Relaxed structures: I23 Bi12GeO20(100) on C2/c BiVO4(010)

1 cell of Bi12GeO20(100) on 4 of BiVO4(010), with [010] along [001]; the film is strained by +1.2% and +1.1% in the plane and −0.2% along its normal. The learned potential PET-MAD placed the film on the substrate, for up to three pairs of terminations. DFT then relaxed up to 6 Å on each side of the interface, with the rest of the substrate held and the rest of the film rigid, and the same atoms of each slab alone.

The interface (80 Bi, 4 Ge, 208 O and 32 V atoms), relaxed in r2SCAN+rVV10:
324
Lattice="10.2208 0 0 0.0033 10.2354 0 0 0 56" pbc="T T F"
O 2.017 1.145 6.804
O 7.127 1.145 6.804
O 0.517 3.979 6.809
O 5.628 3.979 6.809
O 2.018 6.263 6.804
O 7.129 6.263 6.804
O 0.519 9.097 6.809
O 5.629 9.097 6.809
V 1.276 0.001 7.746
V 6.386 0.001 7.746
V 1.277 5.119 7.746
V 6.388 5.119 7.746
Bi 3.841 2.563 7.78
Bi 8.951 2.563 7.78
Bi 3.843 7.68 7.78
Bi 8.953 7.68 7.78
O 2.606 4.291 8.633
O 7.717 4.291 8.633
O 2.608 9.409 8.633
O 7.718 9.409 8.633
O 5.075 0.831 8.652
O 10.186 0.831 8.652
O 5.077 5.949 8.652
O 10.188 5.949 8.652
O 2.585 1.801 9.592
O 7.695 1.801 9.592
O 5.09 3.321 9.585
O 10.201 3.321 9.585
O 2.587 6.919 9.592
O 7.697 6.919 9.592
O 5.092 8.439 9.585
O 10.202 8.439 9.585
Bi 3.835 -0.001 10.489
Bi 8.945 -0.001 10.489
V 1.279 2.558 10.487
V 6.389 2.558 10.487
Bi 3.837 5.117 10.489
Bi 8.947 5.117 10.489
V 1.281 7.675 10.487
V 6.391 7.675 10.487
O 0.594 1.327 11.433
O 5.704 1.327 11.433
O 1.96 3.794 11.427
O 7.07 3.794 11.427
O 0.595 6.445 11.433
O 5.705 6.445 11.433
O 1.961 8.912 11.427
O 7.072 8.912 11.427
O 3.12 1.288 12.535
O 8.231 1.288 12.535
O 4.547 3.829 12.535
O 9.657 3.829 12.535
O 3.122 6.406 12.535
O 8.232 6.406 12.535
O 4.548 8.947 12.535
O 9.659 8.947 12.535
Bi 1.278 0 13.452
Bi 6.388 0 13.452
V 3.834 2.559 13.457
V 8.944 2.559 13.457
Bi 1.279 5.118 13.452
Bi 6.39 5.118 13.452
V 3.835 7.677 13.457
V 8.946 7.677 13.457
O 0 1.835 14.373
O 5.111 1.835 14.373
O 2.557 3.282 14.373
O 7.667 3.282 14.373
O 0.002 6.953 14.373
O 5.112 6.953 14.373
O 2.558 8.4 14.373
O 7.669 8.4 14.373
O 2.556 0.724 15.412
O 7.666 0.724 15.412
O 0.001 4.394 15.412
O 5.112 4.394 15.412
O 2.557 5.841 15.412
O 7.668 5.841 15.412
O 0.003 9.512 15.412
O 5.113 9.512 15.412
V 3.833 0 16.328
V 8.943 0 16.328
Bi 1.278 2.559 16.333
Bi 6.389 2.559 16.333
V 3.834 5.118 16.328
V 8.945 5.118 16.328
Bi 1.28 7.677 16.333
Bi 6.391 7.677 16.333
O 4.546 1.271 17.25
O 9.656 1.271 17.25
O 3.121 3.847 17.25
O 8.232 3.847 17.25
O 4.548 6.388 17.25
O 9.658 6.388 17.25
O 3.123 8.965 17.25
O 8.233 8.965 17.25
O 1.991 1.271 18.317
O 7.101 1.271 18.317
O 0.566 3.847 18.317
O 5.676 3.847 18.317
O 1.992 6.388 18.317
O 7.103 6.388 18.317
O 0.568 8.965 18.317
O 5.678 8.965 18.317
V 1.278 0 19.239
V 6.388 0 19.239
Bi 3.834 2.559 19.234
Bi 8.944 2.559 19.234
V 1.279 5.118 19.239
V 6.39 5.118 19.239
Bi 3.835 7.677 19.234
Bi 8.946 7.677 19.234
O 0.001 0.724 20.155
O 5.111 0.724 20.155
O 2.556 4.394 20.155
O 7.667 4.394 20.155
O 0.002 5.841 20.155
O 5.113 5.841 20.155
O 2.558 9.512 20.155
O 7.668 9.512 20.155
O 2.555 1.835 21.194
O 7.666 1.835 21.194
O 0.001 3.282 21.194
O 5.112 3.282 21.194
O 2.557 6.953 21.194
O 7.668 6.953 21.194
O 0.003 8.4 21.194
O 5.113 8.4 21.194
Bi 3.833 0 22.115
Bi 8.943 0 22.115
V 1.278 2.559 22.11
V 6.389 2.559 22.11
Bi 3.834 5.118 22.115
Bi 8.945 5.118 22.115
V 1.28 7.676 22.11
V 6.391 7.676 22.11
O 0.565 1.288 23.032
O 5.676 1.288 23.032
O 1.992 3.83 23.032
O 7.102 3.83 23.032
O 0.567 6.406 23.032
O 5.677 6.406 23.032
O 1.993 8.947 23.032
O 7.104 8.947 23.032
O 3.101 6.451 24.035
O 8.279 1.299 24.113
O 4.584 3.835 24.143
O 9.612 3.784 24.099
O 8.281 6.415 24.137
O 4.578 8.916 24.05
O 9.607 8.914 24.138
O 3.076 1.287 24.177
Bi 1.254 0.14 25.022
Bi 6.431 5.018 24.994
V 3.831 7.677 24.953
Bi 6.393 0.091 25.063
V 3.833 2.577 25.067
V 8.938 2.552 25.09
Bi 1.237 5.01 25.075
V 8.939 7.676 25.064
O 7.585 3.258 25.915
O 5.073 6.874 25.878
O 2.591 8.508 25.867
O 5.036 1.834 26.023
O 0.042 1.855 25.965
O 2.655 3.336 26.027
O 0.048 6.979 25.989
O 7.591 8.377 25.958
O 7.745 0.783 26.849
O 10.075 4.361 26.81
O 2.494 5.898 26.797
O 7.771 5.872 26.929
O 5.177 9.531 26.872
O 10.062 9.441 26.975
O 2.404 0.73 27.267
O 5.204 4.365 27.278
Bi 6.429 7.525 27.634
Bi 1.275 7.822 27.604
V 4.004 0.145 27.847
V 3.636 5.047 27.809
V 9.08 5.167 27.936
V 8.757 10.17 27.926
Bi 6.444 2.757 28.182
Bi 1.122 2.226 28.385
O 4.75 1.329 28.796
O 8.517 3.897 28.829
O 2.775 4.013 28.844
O 0.25 6.043 28.751
O 7.57 9.184 28.754
O 9.365 1.16 28.905
O 4.065 6.284 28.855
O 3.623 9.162 28.935
O 7.956 6.518 29.434
O 10.111 8.698 29.613
O 6.099 3.657 30.232
O 1.632 1.146 30.251
Ge 9.01 7.563 30.364
Bi 1.64 5.666 30.459
Bi 5.711 5.641 30.702
Bi 5.9 9.184 30.724
O 0.856 3.802 30.794
Bi 1.982 9.363 30.752
O 6.681 0.803 31.016
O 10.018 6.558 31.479
O 7.938 8.453 31.505
O 3.914 4.981 31.744
O 3.864 10.1 31.778
Bi 9.03 0.638 32.122
Bi 5.594 2.246 32.168
Bi 1.959 2.555 32.194
Bi 8.777 4.194 32.16
O 6.881 5.492 32.531
O 0.79 9.692 32.552
O 5.456 8.028 32.772
O 7.549 2.539 32.926
O 2.437 7.366 32.888
O 0.022 2.334 32.974
O 1.844 4.435 33.513
O 5.679 0.587 33.673
Bi 3.598 5.619 33.701
Bi 7.249 7.357 33.693
Bi 0.539 7.771 33.662
Bi 4.043 9.479 33.772
O 8.68 10.108 34.043
O 9.095 4.963 34.097
O 2.78 1.397 34.491
O 4.801 3.509 34.461
Bi 7.091 0.637 35.324
Bi 0.538 4.27 35.325
O 6.364 6.206 35.353
O 1.264 8.938 35.353
Ge 3.812 2.456 35.487
Bi 0.564 0.654 35.618
Bi 7.063 4.255 35.615
O 1.264 6.209 35.584
O 6.372 8.933 35.584
O 4.765 1.376 36.514
O 2.858 3.534 36.516
O 8.806 4.986 36.803
O 9.039 10.161 36.804
Bi 3.989 5.723 37.232
Bi 3.639 9.425 37.234
Bi 0.512 7.417 37.314
Bi 7.121 7.722 37.316
O 1.812 0.457 37.446
O 5.808 4.449 37.44
O 7.552 2.307 37.986
O 0.073 2.602 37.99
O 5.186 7.437 38.023
O 2.445 7.707 38.025
O 0.694 5.572 38.536
O 6.932 9.572 38.535
Bi 8.721 0.6 38.746
Bi 2.016 2.288 38.702
Bi 5.608 2.623 38.699
Bi 9.121 4.306 38.745
O 3.669 5.008 39.165
O 3.96 10.137 39.168
O 7.854 6.613 39.496
O 9.994 8.538 39.497
O 1.252 1.088 40.397
O 6.373 3.82 40.397
Bi 1.982 5.755 40.368
Bi 5.65 9.387 40.369
Ge 8.925 7.574 40.531
O 6.372 1.091 40.628
O 1.26 3.816 40.628
Bi 5.676 5.772 40.662
Bi 1.954 9.372 40.659
O 9.877 6.493 41.558
O 7.97 8.651 41.56
O 3.927 5.044 41.848
O 3.697 10.104 41.847
Bi 9.098 0.605 42.276
Bi 8.748 4.308 42.278
Bi 5.621 2.3 42.358
Bi 2.009 2.604 42.359
O 6.924 5.575 42.49
O 0.699 9.567 42.484
O 2.443 7.425 43.03
O 5.185 7.72 43.034
O 0.074 2.319 43.067
O 7.554 2.59 43.069
O 5.803 0.454 43.58
O 1.82 4.455 43.579
Bi 7.128 7.406 43.746
Bi 0.499 7.74 43.743
Bi 3.612 5.717 43.79
Bi 4.012 9.424 43.788
O 9.086 5.045 44.18
O 8.766 10.098 44.177
O 2.89 1.369 44.582
O 4.728 3.539 44.583
Bi 7.148 0.614 45.401
Bi 0.482 4.287 45.401
O 6.35 6.226 45.423
O 1.277 8.921 45.417
Ge 3.812 2.45 45.604
O 1.258 6.238 45.647
O 6.376 8.898 45.64
Bi 0.62 0.636 45.676
Bi 6.998 4.275 45.683
O 4.952 1.626 46.689
O 2.685 3.267 46.708
O 8.747 5.009 46.826
O 9.096 10.127 46.814
Bi 0.634 7.242 47.442
Bi 6.977 7.884 47.439
O 1.799 0.52 47.477
O 5.8 4.368 47.475
Bi 3.965 5.557 47.687
Bi 3.637 9.549 47.668
O 10.21 2.531 48.048
O 7.637 2.38 48.075
O 5.152 7.332 48.211
O 2.445 7.811 48.236
O 6.802 9.824 48.349
O 0.819 5.318 48.355
Bi 8.637 0.649 48.684
Bi 2.139 2.393 48.701
Bi 5.474 2.478 48.696
Bi 9.204 4.24 48.693
O 3.769 0.832 49.156
O 3.841 4.043 49.172

The strained slab of I23 Bi12GeO20(100) alone (48 Bi, 4 Ge and 80 O atoms), relaxed in r2SCAN+rVV10:
132
Lattice="10.2208 0 0 0.0033 10.2354 0 0 0 33.6" pbc="T T F"
O 7.903 6.443 7.051
O 9.93 8.722 7.051
O 0.943 1.262 7.936
O 6.665 3.668 7.934
Bi 6.05 5.595 7.876
Ge 8.916 7.583 7.883
Bi 1.562 9.571 7.876
Bi 1.914 6.01 8.244
Bi 5.698 9.155 8.245
O 6.573 0.751 8.397
O 1.034 4.179 8.401
O 10.013 6.644 8.944
O 7.819 8.521 8.944
O 3.816 5.093 9.067
O 3.796 10.072 9.068
Bi 9.002 0.712 9.534
Bi 5.691 2.353 9.475
Bi 1.918 2.577 9.477
Bi 8.827 4.219 9.534
O 6.862 5.654 9.84
O 0.75 9.512 9.84
O 2.215 7.044 10.163
O 5.396 8.121 10.165
O 0.019 2.399 10.384
O 7.59 2.53 10.382
O 5.63 0.642 11.089
O 1.979 4.289 11.09
Bi 3.682 5.511 11.126
Bi 7.192 7.436 11.094
Bi 0.42 7.732 11.093
Bi 3.931 9.656 11.127
O 9.095 5.024 11.478
O 8.74 10.141 11.478
O 2.807 1.383 11.873
O 4.801 3.549 11.872
Bi 7.082 0.649 12.721
Bi 0.53 4.281 12.722
O 6.356 6.217 12.75
O 1.256 8.949 12.75
Ge 3.804 2.467 12.884
Bi 0.555 0.666 13.015
Bi 7.054 4.266 13.012
O 1.255 6.22 12.981
O 6.363 8.945 12.981
O 4.757 1.387 13.911
O 2.85 3.545 13.913
O 8.797 4.997 14.2
O 9.031 10.173 14.201
Bi 3.981 5.734 14.629
Bi 3.63 9.437 14.631
Bi 0.504 7.428 14.711
Bi 7.112 7.733 14.713
O 1.803 0.468 14.843
O 5.799 4.46 14.838
O 7.544 2.318 15.383
O 0.064 2.614 15.387
O 5.177 7.448 15.42
O 2.437 7.718 15.422
O 0.686 5.583 15.933
O 6.924 9.584 15.932
Bi 8.712 0.611 16.143
Bi 2.008 2.3 16.099
Bi 5.6 2.634 16.096
Bi 9.113 4.317 16.142
O 3.661 5.019 16.562
O 3.952 10.148 16.565
O 7.845 6.624 16.893
O 9.986 8.549 16.894
O 1.244 1.099 17.794
O 6.365 3.832 17.794
Bi 1.974 5.766 17.765
Bi 5.642 9.399 17.766
Ge 8.916 7.585 17.928
O 6.364 1.103 18.025
O 1.251 3.827 18.025
Bi 5.667 5.783 18.059
Bi 1.946 9.384 18.056
O 9.869 6.505 18.955
O 7.962 8.662 18.957
O 3.919 5.055 19.245
O 3.689 10.115 19.244
Bi 9.09 0.616 19.673
Bi 8.739 4.319 19.675
Bi 5.612 2.311 19.755
Bi 2 2.615 19.757
O 6.915 5.586 19.887
O 0.691 9.578 19.881
O 2.435 7.436 20.427
O 5.176 7.731 20.431
O 0.065 2.33 20.464
O 7.546 2.601 20.466
O 5.795 0.466 20.977
O 1.811 4.466 20.976
Bi 7.12 7.417 21.143
Bi 0.491 7.751 21.14
Bi 3.604 5.729 21.188
Bi 4.004 9.435 21.186
O 9.077 5.056 21.577
O 8.758 10.109 21.574
O 2.882 1.38 21.979
O 4.72 3.551 21.98
Bi 7.139 0.625 22.798
Bi 0.473 4.298 22.798
O 6.342 6.238 22.82
O 1.269 8.932 22.814
Ge 3.803 2.461 23.001
O 1.249 6.249 23.044
O 6.367 8.909 23.037
Bi 0.612 0.647 23.073
Bi 6.99 4.287 23.08
O 4.944 1.637 24.086
O 2.677 3.278 24.105
O 8.738 5.021 24.223
O 9.087 10.138 24.211
Bi 0.625 7.254 24.839
Bi 6.969 7.895 24.836
O 1.79 0.531 24.874
O 5.792 4.38 24.872
Bi 3.956 5.569 25.084
Bi 3.628 9.56 25.065
O 10.202 2.542 25.445
O 7.628 2.391 25.472
O 5.144 7.343 25.608
O 2.437 7.823 25.633
O 6.794 9.835 25.746
O 0.81 5.329 25.752
Bi 8.628 0.66 26.081
Bi 2.131 2.405 26.098
Bi 5.465 2.489 26.093
Bi 9.195 4.252 26.09
O 3.761 0.843 26.553
O 3.833 4.055 26.569
